Relaxed structures from a DFT study of As on N's site at the I1 stacking fault on (0001) in AlN (P63mc)

They can include metastable forms and reference structures, such as a clean host or a free molecule. Learned potentials proposed many of the starting structures, and made any amorphous part.

A guest at one site (Al132AsN131), relaxed in r2SCAN:
264
Lattice="9.3213 -5.3817 0 0 10.7633 0 -1.5536 0.8969 27.4203" pbc="T T T"
N 4.661 -2.69 1.878
N 7.769 -2.691 1.879
N 0.002 0.001 1.88
N 3.107 0.001 1.88
N 6.214 0.001 1.878
N 1.555 2.69 1.88
N 4.661 2.69 1.88
N 7.77 2.692 1.877
N 0.001 5.381 1.878
N 3.108 5.381 1.877
N 6.216 5.382 1.878
N 1.555 8.074 1.88
Al 7.769 -4.485 2.468
Al 3.108 -1.793 2.468
Al 6.215 -1.793 2.464
Al 1.555 0.897 2.471
Al 4.661 0.896 2.468
Al 7.769 0.897 2.464
Al 0.002 3.588 2.468
Al 3.107 3.588 2.468
Al 6.216 3.588 2.464
Al 1.555 6.278 2.464
Al 4.662 6.279 2.464
Al 0.001 8.97 2.468
N 7.769 -4.486 4.365
N 3.109 -1.792 4.365
N 6.215 -1.793 4.357
N 1.555 0.897 4.369
N 4.661 0.896 4.365
N 7.769 0.897 4.358
N 0.002 3.588 4.365
N 3.107 3.588 4.365
N 6.216 3.588 4.357
N 1.555 6.278 4.357
N 4.662 6.279 4.358
N 0 8.971 4.365
Al 4.664 -2.692 4.948
Al 7.767 -2.689 4.946
Al 6.218 -0.001 4.948
Al 4.664 2.692 4.946
Al 7.766 2.69 4.948
Al 0.001 5.385 4.948
Al 3.108 5.385 4.948
Al 6.213 5.38 4.948
Al 1.555 8.07 4.946
Al 0.001 0 4.957
Al 3.108 0 4.957
Al 1.555 2.691 4.957
N 4.666 -2.693 6.842
N 7.764 -2.688 6.838
N 6.22 -0.002 6.842
N 4.666 2.694 6.838
N 7.764 2.688 6.842
N 0.001 5.387 6.842
N 3.108 5.387 6.842
N 6.211 5.379 6.842
N 1.555 8.067 6.838
N 0.001 0 6.859
N 3.108 0 6.859
N 1.555 2.691 6.859
Al 7.757 -4.479 7.425
Al 6.214 -1.793 7.44
Al 1.554 0.897 7.449
Al 4.673 0.903 7.425
Al 7.769 0.897 7.44
Al -0.01 3.595 7.425
Al 3.119 3.595 7.425
Al 6.216 3.589 7.44
Al 1.554 6.277 7.44
Al 4.662 6.279 7.44
Al 0 8.957 7.425
Al 3.109 8.957 7.425
N 6.213 -1.792 9.338
N 4.682 0.907 9.313
N 7.769 0.897 9.337
N -0.018 3.601 9.313
N 3.127 3.601 9.313
N 6.218 3.59 9.338
N 1.554 6.276 9.338
N 4.662 6.279 9.337
N 7.748 6.288 9.313
N -0.001 8.947 9.313
N 3.11 8.947 9.313
N 1.554 0.897 9.374
Al 7.766 -2.689 9.931
Al 3.155 -0.027 9.867
Al 6.22 0 9.934
Al 1.555 2.746 9.867
Al 4.664 2.693 9.931
Al 7.766 2.687 9.934
Al -0.001 5.387 9.934
Al 3.11 5.387 9.934
Al 6.21 5.381 9.934
Al 1.554 8.069 9.931
Al 4.665 8.068 9.934
Al -0.047 10.736 9.867
N 3.166 -0.033 11.741
N 1.554 2.758 11.741
N -0.057 10.73 11.741
N 4.667 -2.694 11.832
N 7.772 -2.693 11.835
N 6.221 -0.003 11.832
N 4.658 2.689 11.835
N 7.763 2.687 11.832
N 0.001 5.389 11.832
N 3.108 5.389 11.832
N 6.209 5.379 11.832
N 1.554 8.077 11.835
Al 1.554 0.897 12.012
Al 3.112 -1.796 12.43
Al 6.216 -1.794 12.434
Al 4.666 0.895 12.43
Al 7.769 0.897 12.426
Al 0.001 3.593 12.43
Al 3.108 3.593 12.43
Al 6.215 3.588 12.434
Al 1.554 6.279 12.434
Al 4.662 6.279 12.426
Al 7.764 6.277 12.43
Al -0.003 8.967 12.43
As 1.554 0.897 14.279
N 7.769 0.897 14.337
N 4.662 6.279 14.337
N 6.202 -1.786 14.354
N 4.758 0.903 14.353
N 6.229 3.596 14.354
N -0.052 3.668 14.353
N 3.161 3.668 14.353
N 1.554 6.263 14.354
N 7.673 6.285 14.353
N -0.042 8.883 14.353
N 3.151 8.883 14.353
Al 4.65 -0.89 14.967
Al 7.727 -0.854 14.961
Al 6.273 1.809 14.961
Al 1.554 4.471 14.967
Al 4.704 4.527 14.961
Al 7.78 4.492 14.967
Al -0.015 7.118 14.961
Al 3.124 7.118 14.961
Al 6.157 7.191 14.961
Al -0.259 1.944 15.053
Al 3.368 1.944 15.053
Al 1.554 9.567 15.053
N 4.656 -0.893 16.872
N 7.757 -0.887 16.867
N -0.058 1.828 16.925
N 3.167 1.828 16.925
N 6.23 1.8 16.867
N 1.554 4.478 16.872
N 4.674 4.495 16.867
N 7.774 4.488 16.872
N -0.001 7.16 16.867
N 3.11 7.16 16.867
N 6.201 7.181 16.867
N 1.554 9.799 16.925
Al 1.555 0.897 17.381
Al 6.211 -1.791 17.462
Al 4.688 0.893 17.489
Al 7.769 0.897 17.471
Al -0.009 3.613 17.489
Al 3.118 3.613 17.489
Al 6.219 3.59 17.462
Al 1.554 6.274 17.462
Al 4.662 6.279 17.471
Al 7.742 6.275 17.489
Al -0.016 8.949 17.489
Al 3.125 8.949 17.489
N 1.555 0.897 19.317
N 3.119 -1.801 19.377
N 6.217 -1.795 19.361
N 4.673 0.891 19.377
N 7.769 0.897 19.366
N 0 3.601 19.376
N 3.109 3.601 19.377
N 6.213 3.587 19.361
N 1.555 6.281 19.361
N 4.662 6.279 19.366
N 7.757 6.273 19.377
N -0.01 8.963 19.377
Al 1.555 -0.891 19.931
Al 0.006 1.791 19.931
Al 3.103 1.791 19.931
Al 6.212 -3.585 19.961
Al 4.667 -0.9 19.963
Al 7.765 -0.895 19.961
Al 6.218 1.796 19.961
Al 1.554 4.491 19.963
Al 4.665 4.487 19.961
Al 7.763 4.482 19.963
Al 0.001 7.172 19.961
Al 3.108 7.172 19.961
N 1.555 -0.895 21.835
N 0.003 1.793 21.835
N 3.106 1.793 21.835
N 6.213 -3.586 21.853
N 4.663 -0.898 21.854
N 7.766 -0.896 21.853
N 6.217 1.796 21.854
N 1.555 4.487 21.854
N 4.664 4.486 21.853
N 7.767 4.484 21.854
N 0.002 7.173 21.853
N 3.107 7.173 21.854
Al 7.771 -4.483 22.433
Al 3.105 -1.792 22.433
Al 6.215 -1.793 22.444
Al 1.554 0.897 22.429
Al 4.659 0.899 22.433
Al 7.769 0.897 22.443
Al 0.001 3.585 22.433
Al 3.108 3.585 22.433
Al 6.216 3.588 22.444
Al 1.554 6.278 22.444
Al 4.662 6.279 22.443
Al 0.004 8.971 22.433
N 7.77 -4.483 24.33
N 3.107 -1.793 24.33
N 6.215 -1.794 24.337
N 1.554 0.897 24.327
N 4.66 0.898 24.33
N 7.769 0.897 24.336
N 0.001 3.586 24.33
N 3.108 3.587 24.33
N 6.215 3.588 24.337
N 1.554 6.279 24.337
N 4.662 6.279 24.336
N 0.002 8.97 24.33
Al 6.217 -3.588 24.922
Al 1.554 -0.896 24.919
Al 4.66 -0.896 24.919
Al 7.77 -0.898 24.922
Al 0.002 1.794 24.919
Al 3.107 1.794 24.919
Al 6.214 1.794 24.921
Al 1.554 4.483 24.919
Al 4.66 4.484 24.922
Al 7.77 4.486 24.919
Al 0.001 7.177 24.922
Al 3.108 7.177 24.921
N 6.216 -3.588 26.816
N 1.554 -0.896 26.815
N 4.661 -0.897 26.815
N 7.77 -0.897 26.816
N 0.001 1.794 26.815
N 3.107 1.794 26.815
N 6.215 1.794 26.816
N 1.554 4.484 26.815
N 4.661 4.484 26.817
N 7.77 4.486 26.815
N 0.001 7.177 26.817
N 3.108 7.177 26.816
Al 3.107 -1.793 27.403
Al 6.216 -1.794 27.404
Al -1.552 0.897 27.405
Al 1.554 0.897 27.405
Al 4.661 0.897 27.403
Al 0.001 3.587 27.405
Al 3.107 3.587 27.404
Al 6.216 3.588 27.402
Al -1.553 6.278 27.403
Al 1.555 6.278 27.402
Al 4.662 6.279 27.403
Al 0.001 8.971 27.404

A guest at one site (Al132AsN131), relaxed in r2SCAN:
264
Lattice="9.3213 -5.3817 0 0 10.7633 0 -1.5536 0.8969 27.4203" pbc="T T T"
N 4.661 -2.691 1.867
N 7.768 -2.689 1.873
N 0.002 0 1.873
N 3.106 0 1.873
N 6.215 0 1.865
N 1.554 2.691 1.876
N 4.661 2.692 1.873
N 7.768 2.691 1.867
N -0.001 5.381 1.873
N 3.108 5.381 1.873
N 6.214 5.381 1.865
N 1.554 8.073 1.865
Al 6.212 -1.792 2.457
Al 1.554 0.897 2.464
Al 4.663 0.896 2.455
Al 7.765 0.898 2.457
Al 0 3.588 2.464
Al 3.108 3.588 2.464
Al 6.217 3.59 2.457
Al 1.554 6.281 2.455
Al 4.664 6.28 2.457
Al 7.766 6.277 2.455
Al 0.001 8.966 2.457
Al 3.107 8.966 2.457
N 4.665 0.895 4.346
N 1.554 6.283 4.345
N 7.764 6.276 4.345
N 6.21 -1.791 4.351
N 1.554 0.896 4.365
N 7.763 0.9 4.351
N -0.001 3.588 4.365
N 3.108 3.588 4.365
N 6.219 3.591 4.351
N 4.666 6.281 4.351
N 0.001 8.964 4.351
N 3.107 8.964 4.351
Al 4.661 -2.691 4.948
Al 7.756 -2.696 4.933
Al 3.118 -0.007 4.933
Al 6.214 0 4.949
Al 4.673 2.685 4.933
Al 7.768 2.691 4.948
Al -0.001 5.395 4.933
Al 3.108 5.395 4.933
Al 6.215 5.382 4.949
Al 1.554 8.072 4.949
Al -0.01 10.756 4.933
Al 1.554 2.691 4.95
N 4.661 -2.691 6.845
N 7.747 -2.7 6.821
N 3.126 -0.014 6.821
N 6.214 0 6.848
N 4.682 2.682 6.821
N 7.768 2.691 6.845
N -0.002 5.404 6.821
N 3.11 5.404 6.821
N 6.215 5.382 6.848
N 1.554 8.072 6.848
N -0.018 10.75 6.821
N 1.554 2.691 6.867
Al 7.769 -4.484 7.442
Al 6.209 -1.793 7.441
Al 1.554 0.848 7.371
Al 4.66 0.898 7.442
Al 7.764 0.901 7.441
Al -0.042 3.612 7.371
Al 3.15 3.612 7.371
Al 6.22 3.589 7.441
Al 1.554 6.277 7.442
Al 4.665 6.283 7.441
Al -0.002 8.964 7.441
Al 3.109 8.964 7.441
N 1.554 0.835 9.24
N -0.053 3.619 9.24
N 3.161 3.619 9.24
N 6.206 -1.787 9.339
N 7.757 0.901 9.339
N 6.223 3.595 9.339
N 4.672 6.283 9.339
N 0.002 8.958 9.339
N 3.105 8.958 9.339
N 7.783 -4.476 9.351
N 4.646 0.906 9.351
N 1.554 6.261 9.351
Al 1.554 2.691 9.545
Al 4.661 -2.691 9.934
Al 7.767 -2.674 9.937
Al 3.094 -0.009 9.937
Al 6.203 0.006 9.938
Al 4.662 2.707 9.937
Al 7.768 2.691 9.934
Al -0.015 5.375 9.937
Al 3.122 5.375 9.937
Al 6.225 5.388 9.938
Al 1.554 8.06 9.938
Al 0.014 10.754 9.937
N 4.661 -2.691 11.836
N 7.676 -2.669 11.849
N 3.134 -0.09 11.849
N 6.19 0.014 11.843
As 1.554 2.691 11.814
N 4.753 2.713 11.849
N 7.768 2.691 11.836
N 6.239 5.396 11.843
N -0.065 5.45 11.849
N 3.172 5.45 11.849
N 1.554 8.045 11.843
N -0.027 10.673 11.849
Al 7.791 -4.472 12.435
Al 6.156 -1.768 12.445
Al 4.638 0.91 12.435
Al 7.717 0.935 12.445
Al 6.273 3.613 12.445
Al 1.554 6.252 12.435
Al 4.712 6.316 12.445
Al -0.007 8.906 12.445
Al 3.114 8.906 12.445
Al 1.554 0.598 12.572
Al -0.259 3.737 12.572
Al 3.366 3.737 12.572
N 7.78 -4.478 14.353
N 6.197 -1.778 14.365
N 4.648 0.904 14.353
N 7.745 0.904 14.365
N 6.232 3.604 14.365
N 1.554 6.264 14.353
N 4.684 6.286 14.365
N 0.005 8.946 14.365
N 3.102 8.946 14.365
N 1.554 0.831 14.452
N -0.057 3.621 14.452
N 3.165 3.621 14.452
Al 6.228 -3.573 14.967
Al 4.641 -0.892 14.967
Al 7.72 -0.869 15.024
Al 0.001 1.794 14.975
Al 3.106 1.794 14.975
Al 6.201 1.809 14.967
Al 1.554 4.483 14.975
Al 4.709 4.512 15.024
Al 7.788 4.489 14.967
Al -0.006 7.156 14.967
Al 3.113 7.156 14.967
Al 1.554 9.811 15.024
N 6.22 -3.581 16.867
N 4.652 -0.895 16.867
N 7.747 -0.885 16.902
N 0 1.794 16.874
N 3.107 1.794 16.874
N 6.209 1.801 16.867
N 1.554 4.485 16.874
N 4.681 4.497 16.902
N 7.777 4.486 16.867
N -0.003 7.167 16.867
N 3.11 7.167 16.867
N 1.554 9.843 16.902
Al 7.771 -4.483 17.462
Al 6.203 -1.792 17.472
Al 1.554 0.891 17.456
Al 4.658 0.899 17.462
Al 7.76 0.906 17.472
Al -0.004 3.591 17.455
Al 3.112 3.591 17.456
Al 6.226 3.59 17.472
Al 1.554 6.275 17.462
Al 4.669 6.288 17.472
Al -0.004 8.958 17.472
Al 3.111 8.958 17.472
N 6.21 -1.795 19.363
N 1.554 0.895 19.355
N 4.662 0.896 19.358
N 7.767 0.901 19.363
N -0.001 3.589 19.354
N 3.109 3.589 19.354
N 6.219 3.587 19.364
N 1.554 6.28 19.358
N 4.662 6.283 19.363
N 7.767 6.278 19.358
N -0.003 8.966 19.363
N 3.11 8.966 19.364
Al 1.554 -0.898 19.944
Al 7.767 -0.897 19.944
Al 0.001 1.795 19.943
Al 3.106 1.794 19.943
Al 1.554 4.484 19.943
Al 4.662 4.485 19.944
Al 6.216 -3.587 19.952
Al 4.66 -0.896 19.953
Al 6.213 1.794 19.953
Al 7.769 4.486 19.953
Al 0 7.174 19.952
Al 3.107 7.174 19.953
N 6.215 -3.588 21.845
N 1.554 -0.897 21.84
N 4.661 -0.896 21.845
N 7.768 -0.897 21.84
N 0 1.794 21.839
N 3.107 1.794 21.839
N 6.214 1.794 21.845
N 1.554 4.484 21.839
N 4.661 4.485 21.84
N 7.769 4.486 21.845
N 0.001 7.175 21.845
N 3.107 7.175 21.845
Al 7.77 -4.484 22.432
Al 3.107 -1.794 22.431
Al 6.215 -1.793 22.431
Al 1.554 0.897 22.428
Al 4.659 0.898 22.432
Al 7.768 0.896 22.431
Al 0 3.588 22.428
Al 3.107 3.588 22.428
Al 6.214 3.589 22.431
Al 1.554 6.277 22.432
Al 4.662 6.278 22.431
Al 0.001 8.969 22.431
N 7.769 -4.484 24.326
N 3.107 -1.794 24.325
N 6.215 -1.793 24.326
N 1.554 0.897 24.323
N 4.66 0.898 24.326
N 7.768 0.896 24.326
N 0 3.588 24.324
N 3.107 3.588 24.323
N 6.214 3.588 24.325
N 1.554 6.277 24.326
N 4.661 6.279 24.326
N 0.001 8.969 24.326
Al 6.215 -3.587 24.914
Al 1.554 -0.896 24.913
Al 4.661 -0.897 24.913
Al 7.769 -0.897 24.914
Al 0.001 1.795 24.914
Al 3.106 1.795 24.913
Al 6.215 1.794 24.913
Al 1.554 4.484 24.914
Al 4.66 4.484 24.913
Al 7.768 4.485 24.913
Al 0 7.175 24.914
Al 3.107 7.175 24.913
N 6.215 -3.587 26.809
N 1.554 -0.896 26.807
N 4.662 -0.897 26.807
N 7.769 -0.897 26.809
N 0.001 1.795 26.809
N 3.106 1.794 26.808
N 6.215 1.794 26.807
N 1.553 4.484 26.809
N 4.66 4.484 26.807
N 7.768 4.486 26.807
N 0 7.175 26.809
N 3.107 7.175 26.807
Al 3.107 -1.794 27.394
Al 6.215 -1.793 27.397
Al -1.552 0.897 27.397
Al 1.553 0.897 27.397
Al 4.661 0.897 27.393
Al 7.768 0.896 27.397
Al 0 3.588 27.4
Al 3.107 3.588 27.397
Al 6.214 3.588 27.394
Al 1.554 6.278 27.397
Al 4.661 6.278 27.393
Al 0 8.97 27.393

A guest at one site (Al132AsN131), relaxed in r2SCAN:
264
Lattice="9.3213 -5.3817 0 0 10.7633 0 -1.5536 0.8969 27.4203" pbc="T T T"
N 4.66 -2.691 1.886
N 7.769 -2.692 1.886
N 0.001 0 1.885
N 3.106 0 1.884
N 6.214 0 1.886
N 1.553 2.689 1.885
N 4.66 2.69 1.885
N 7.769 2.69 1.886
N 0 5.38 1.887
N 3.107 5.38 1.886
N 6.215 5.382 1.887
N 1.554 8.072 1.885
Al 7.769 -4.485 2.475
Al 3.107 -1.794 2.474
Al 6.215 -1.795 2.473
Al 1.554 0.896 2.475
Al 4.66 0.896 2.474
Al 7.768 0.896 2.474
Al 0 3.586 2.475
Al 3.107 3.586 2.474
Al 6.214 3.587 2.473
Al 1.554 6.278 2.473
Al 4.661 6.278 2.474
Al 0.001 8.969 2.474
N 7.768 -4.486 4.37
N 3.107 -1.794 4.367
N 6.215 -1.795 4.367
N 1.554 0.896 4.37
N 4.66 0.896 4.367
N 7.768 0.896 4.368
N 0 3.587 4.37
N 3.107 3.586 4.368
N 6.214 3.587 4.367
N 1.553 6.278 4.367
N 4.661 6.277 4.368
N 0 8.969 4.368
Al 4.661 -2.692 4.955
Al 7.768 -2.691 4.958
Al 3.108 -0.001 4.958
Al 6.215 -0.001 4.955
Al 1.554 2.69 4.958
Al 4.661 2.69 4.955
Al 7.768 2.69 4.955
Al 0 5.382 4.957
Al 3.107 5.381 4.955
Al 6.213 5.38 4.957
Al 1.554 8.072 4.955
Al 0 10.762 4.958
N 4.661 -2.692 6.848
N 6.215 -0.001 6.848
N 4.661 2.689 6.848
N 7.768 2.691 6.848
N 3.107 5.381 6.848
N 1.554 8.072 6.848
N 7.767 -2.691 6.853
N 3.109 -0.002 6.853
N 1.554 2.69 6.853
N 0 5.383 6.852
N 6.212 5.38 6.852
N 0 10.762 6.853
Al 6.212 -1.793 7.439
Al 1.556 0.895 7.438
Al 4.664 0.897 7.439
Al 7.765 0.898 7.439
Al 0 3.589 7.438
Al 3.11 3.589 7.439
Al 6.214 3.584 7.439
Al 1.556 6.28 7.439
Al 4.658 6.279 7.439
Al 7.766 6.277 7.438
Al 0 8.965 7.439
Al 3.108 8.965 7.439
N 6.21 -1.792 9.333
N 1.559 0.893 9.333
N 4.668 0.897 9.332
N 7.763 0.901 9.332
N 0 3.593 9.333
N 3.112 3.589 9.333
N 6.212 3.58 9.332
N 1.558 6.283 9.332
N 4.654 6.279 9.332
N 7.763 6.275 9.333
N 0 8.964 9.333
N 3.11 8.962 9.332
Al 7.764 -2.689 9.91
Al 3.12 -0.008 9.91
Al 6.217 -0.001 9.932
Al 1.558 2.692 9.911
Al 4.659 2.688 9.932
Al 7.767 2.692 9.932
Al 0 5.396 9.909
Al 3.105 5.381 9.932
Al 6.201 5.373 9.909
Al 1.555 8.074 9.932
Al 4.662 8.069 9.932
Al 0 10.758 9.911
N 7.767 -2.691 11.802
N 3.135 -0.017 11.796
N 6.224 -0.004 11.832
N 1.555 2.69 11.802
N 4.653 2.683 11.832
N 7.766 2.7 11.832
N 0 5.413 11.795
N 3.098 5.378 11.832
N 6.186 5.365 11.795
N 1.556 8.082 11.832
N 4.668 8.065 11.832
N 0 10.761 11.802
Al 1.585 0.878 12.344
Al 0 3.623 12.344
Al 7.736 6.26 12.344
Al 3.118 -1.796 12.422
Al 6.223 -1.8 12.427
Al 4.667 0.888 12.422
Al 7.772 0.906 12.422
Al 3.099 3.582 12.427
Al 6.204 3.585 12.422
Al 1.55 6.288 12.422
Al 4.654 6.269 12.422
Al 0 8.978 12.427
N 1.599 0.87 14.23
N 0 3.639 14.23
N 7.723 6.252 14.23
N 3.121 -1.796 14.334
N 6.23 -1.804 14.348
N 4.669 0.884 14.334
N 7.774 0.909 14.334
N 3.092 3.578 14.348
N 6.2 3.586 14.334
N 1.548 6.291 14.334
N 4.653 6.266 14.334
N 0 8.986 14.348
Al 0 1.793 14.598
Al 1.568 -0.891 14.938
Al 4.674 -0.906 14.95
Al 7.782 -0.889 14.938
Al 3.108 1.777 14.938
Al 6.214 1.793 14.936
Al 1.54 4.493 14.938
Al 4.648 4.476 14.95
Al 7.754 4.491 14.938
Al 0 7.19 14.95
Al 3.107 7.175 14.936
Al 6.214 7.158 14.938
As 0 1.793 16.844
N 6.214 1.793 16.836
N 3.107 7.175 16.836
N 4.684 -0.911 16.857
N 7.739 -0.808 16.851
N 3.2 1.773 16.851
N 7.705 4.414 16.851
N 4.638 4.471 16.857
N 1.583 4.574 16.851
N 0 7.201 16.857
N 6.122 7.155 16.851
N 1.617 9.795 16.851
Al 6.239 -1.809 17.448
Al 4.721 0.876 17.449
Al 7.755 0.958 17.449
Al 6.167 3.545 17.449
Al 3.083 3.573 17.448
Al 1.566 6.34 17.449
Al 4.601 6.257 17.449
Al 3.155 8.926 17.449
Al 0 8.997 17.448
Al 1.823 0.741 17.57
Al 0 3.897 17.57
Al 7.499 6.123 17.57
N 6.224 -1.8 19.358
N 1.616 0.86 19.434
N 4.676 0.89 19.357
N 7.766 0.912 19.357
N 3.098 3.582 19.358
N 6.202 3.577 19.357
N 0 3.658 19.434
N 7.706 6.242 19.434
N 1.556 6.294 19.357
N 4.646 6.272 19.357
N 0 8.979 19.358
N 3.12 8.959 19.357
Al 0 1.793 19.885
Al 4.667 -0.901 19.951
Al 7.748 -0.874 19.986
Al 3.138 1.798 19.986
Al 6.214 1.793 19.962
Al 1.573 4.508 19.986
Al 4.655 4.48 19.951
Al 7.757 4.455 19.986
Al 0 7.182 19.951
Al 3.107 7.175 19.962
Al 6.184 7.18 19.986
Al 1.564 9.837 19.986
N 0 1.793 21.815
N 4.659 -0.897 21.851
N 7.755 -0.89 21.872
N 3.121 1.8 21.872
N 6.214 1.793 21.857
N 1.567 4.492 21.872
N 4.663 4.485 21.851
N 7.767 4.469 21.872
N 0 7.173 21.851
N 3.107 7.175 21.857
N 6.201 7.182 21.872
N 1.555 9.85 21.872
Al 7.771 -4.484 22.425
Al 1.551 0.898 22.425
Al 0 3.583 22.425
Al 3.112 -1.797 22.453
Al 6.208 -1.791 22.458
Al 4.665 0.893 22.453
Al 7.768 0.901 22.453
Al 3.114 3.591 22.458
Al 6.21 3.584 22.453
Al 1.554 6.283 22.453
Al 4.656 6.275 22.453
Al 0 8.961 22.458
N 7.769 -4.485 24.328
N 3.111 -1.796 24.345
N 6.212 -1.794 24.348
N 1.552 0.897 24.328
N 4.663 0.894 24.345
N 7.769 0.899 24.345
N 0 3.585 24.328
N 3.109 3.588 24.348
N 6.211 3.586 24.345
N 1.553 6.281 24.345
N 4.658 6.275 24.345
N 0 8.966 24.348
Al 1.554 -0.895 24.926
Al 4.662 -0.898 24.937
Al 7.771 -0.899 24.926
Al 0 1.793 24.921
Al 3.105 1.791 24.926
Al 6.214 1.793 24.935
Al 1.551 4.483 24.926
Al 4.66 4.484 24.937
Al 7.767 4.487 24.926
Al 0 7.175 24.937
Al 3.107 7.175 24.935
Al 6.217 7.173 24.926
N 6.215 -3.59 26.821
N 1.554 -0.896 26.821
N 4.661 -0.898 26.829
N 7.769 -0.898 26.821
N 0 1.793 26.818
N 3.106 1.792 26.821
N 6.214 1.793 26.827
N 1.552 4.483 26.821
N 4.661 4.484 26.828
N 7.768 4.485 26.821
N 0 7.175 26.828
N 3.107 7.175 26.827
Al 3.106 -1.794 27.413
Al 6.216 -1.796 27.411
Al -1.552 0.897 27.411
Al 1.553 0.897 27.41
Al 4.66 0.897 27.413
Al 0 3.586 27.411
Al 3.106 3.586 27.411
Al 6.216 3.588 27.413
Al -1.553 6.276 27.413
Al 1.554 6.276 27.413
Al 4.662 6.278 27.413
Al 0 8.97 27.411
